Relaxed structures from a DFT study of the Σ3 (111)[1-10] symmetric tilt grain boundary in rock-salt MgO

They can include metastable forms and reference structures, such as a clean host or a free molecule. Learned potentials proposed many of the starting structures, and made any amorphous part.

One form of the boundary (MgO), relaxed in r2SCAN:
{"group": "R-3m", "cell": {"a": 2.973, "c": 109.913}, "sites": [["Mg", "3a", 0, 0, 0], ["Mg", "6c", 0, 0, 0.0662], ["Mg", "6c", 0, 0, 0.0894], ["Mg", "6c", 0, 0, 0.1556], ["Mg", "6c", 0, 0, 0.2219], ["Mg", "6c", 0, 0, 0.2892], ["Mg", "6c", 0, 0, 0.3554], ["Mg", "6c", 0, 0, 0.4669], ["O", "3b", 0, 0, 0.5], ["O", "6c", 0, 0, 0.0331], ["O", "6c", 0, 0, 0.1225], ["O", "6c", 0, 0, 0.1887], ["O", "6c", 0, 0, 0.2555], ["O", "6c", 0, 0, 0.3223], ["O", "6c", 0, 0, 0.3885], ["O", "6c", 0, 0, 0.4338]]}

The cleaved cell (6 Mg and 6 O atoms, net moment 0.8 μB), relaxed in r2SCAN:
12
Lattice="2.9725 0 0 -1.4863 2.5743 0 0 0 27.5623" pbc="T T F"
Mg 0.001 1.716 7.238
O -1.486 2.574 8.407
Mg 1.487 0.858 9.711
O 0.001 1.716 10.835
Mg -1.486 2.574 12.143
O 1.487 0.858 13.267
Mg 0.001 1.716 14.575
O -1.486 2.574 15.698
Mg 1.487 0.858 17.007
O 0.001 1.716 18.121
Mg -1.486 2.574 19.472
O 1.487 0.858 20.325
